Relaxed structures: Pnma SrRuO3(010) on Fd-3m ZrMo2(100)

1 cell of SrRuO3(010) on 1 of ZrMo2(100), with [001] along [011]; the film is strained by −3.0% and −3.6% in the plane and +3.7% along its normal. The learned potential PET-MAD placed the film on the substrate, for up to three pairs of terminations. DFT then relaxed up to 6 Å on each side of the interface, with the rest of the substrate held and the rest of the film rigid, and the same atoms of each slab alone.

The interface (14 Mo, 18 O, 6 Ru, 6 Sr and 7 Zr atoms), relaxed in r2SCAN+rVV10:
51
Lattice="5.3648 0 0 0 5.3648 0 0 0 38.4" pbc="T T F"
Mo 2.683 1.156 7.455
Mo 2.69 4.184 7.457
Zr 0.006 0.001 8.275
Mo 1.35 2.686 9.148
Mo 4.032 2.683 9.149
Zr 2.689 0.001 10.149
Mo 0.004 1.341 11.031
Mo 0.004 4.02 11.037
Zr 2.685 2.683 11.994
Mo 1.341 0 12.944
Mo 4.024 0 12.944
Zr 0 2.682 13.892
Mo 2.684 1.343 14.816
Mo 2.68 4.019 14.812
Zr 0.01 5.358 15.743
Mo 1.315 2.647 16.729
Mo 4.005 2.66 16.692
Zr 2.708 0.014 17.619
Mo 0.002 1.131 18.646
Mo 0.027 3.981 18.552
Zr 2.74 2.721 19.505
Ru 2.224 0.055 20.257
O 1.091 3.733 20.282
O 0.469 0.938 20.554
Ru 4.861 2.665 20.842
O 3.491 4.134 21.093
O 3.183 1.544 21.163
Sr 4.685 0.119 22.865
O 5.022 2.693 23.049
Sr 2.131 2.85 23.003
O 1.814 0.002 23.131
O 3.154 1.612 24.822
O 3.703 4.298 24.799
Ru 4.769 2.676 25.01
Ru 2.069 5.362 24.997
O 0.48 1.082 25.237
O 1.006 3.756 25.244
Sr 2.073 2.525 27.029
O 4.476 2.664 27.029
Sr 4.79 5.207 27.029
O 2.387 5.346 27.029
O 0.593 1.146 28.829
O 0.905 3.829 28.829
Ru 4.773 2.644 29.063
Ru 2.09 5.327 29.063
O 3.276 1.46 29.296
O 3.587 4.143 29.296
Sr 4.755 0.082 31.097
O 5.069 2.625 31.097
Sr 2.108 2.764 31.097
O 1.794 5.307 31.097

The strained slab of Pnma SrRuO3(010) alone (18 O, 6 Ru and 6 Sr atoms), relaxed in r2SCAN+rVV10:
30
Lattice="5.3648 0 0 0 5.3648 0 0 0 24" pbc="T T F"
O 0.607 1.173 6.852
O 0.919 3.855 6.852
Ru 4.833 2.667 7.154
Ru 2.058 5.35 7.154
O 3.312 1.464 7.294
O 3.579 4.147 7.294
Sr 4.741 0.097 9.041
Sr 2.15 2.78 9.041
O 5.082 2.678 9.115
O 1.809 5.36 9.115
O 3.18 1.577 10.918
O 3.711 4.26 10.919
Ru 4.777 2.656 11.14
Ru 2.114 5.338 11.14
O 0.496 1.051 11.306
O 1.03 3.733 11.307
Sr 2.087 2.521 13.134
O 4.491 2.661 13.134
Sr 4.805 5.204 13.134
O 2.401 5.343 13.134
O 0.607 1.143 14.934
O 0.919 3.825 14.934
Ru 4.787 2.641 15.168
Ru 2.104 5.324 15.168
O 3.29 1.457 15.401
O 3.602 4.139 15.401
Sr 4.769 0.079 17.202
O 5.083 2.622 17.202
Sr 2.122 2.761 17.202
O 1.808 5.304 17.202

The interface (14 Mo, 18 O, 6 Ru, 6 Sr and 7 Zr atoms), relaxed in r2SCAN+rVV10:
51
Lattice="5.3648 0 0 0 5.3648 0 0 0 38.4" pbc="T T F"
Zr 0.044 2.687 7.315
Mo 2.69 1.247 8.082
Mo 2.701 4.118 8.082
Zr 0.014 0 8.966
Mo 1.35 2.682 9.898
Mo 4.031 2.682 9.886
Zr 2.687 0 10.827
Mo 0.001 1.332 11.757
Mo 0.001 4.025 11.756
Zr 2.682 2.682 12.707
Mo 1.341 0 13.655
Mo 4.024 0 13.655
Zr 0.009 2.679 14.581
Mo 2.688 1.324 15.538
Mo 2.683 4.026 15.563
Zr 5.36 5.353 16.484
Mo 1.373 2.746 17.395
Mo 4.04 2.654 17.399
Zr 2.628 0.046 18.617
Mo 0.08 1.368 19.121
Mo 5.157 4.079 19.368
O 3.306 4.064 20.256
O 2.335 1.181 20.467
Ru 1.638 3.041 20.543
Ru 4.144 0.413 20.915
O 5.16 2.18 20.924
O 0.452 4.604 21.265
O 4.007 0.468 23.033
Sr 1.55 0.572 22.962
O 1.894 3.066 22.991
Sr 4.361 3.271 22.983
O 0.023 2.015 24.792
O 0.537 4.69 24.787
Ru 4.294 0.417 24.998
Ru 1.633 3.09 24.966
O 2.704 1.502 25.224
O 3.218 4.178 25.193
Sr 1.637 0.26 27.001
O 4.598 0.399 27.001
Sr 4.284 2.942 27.001
O 1.323 3.081 27.001
O 2.804 1.564 28.801
O 3.116 4.246 28.801
Ru 4.301 0.379 29.035
Ru 1.619 3.062 29.035
O 0.122 1.878 29.268
O 0.434 4.56 29.268
O 4.005 0.36 31.069
Sr 1.601 0.499 31.069
O 1.915 3.042 31.069
Sr 4.319 3.182 31.069
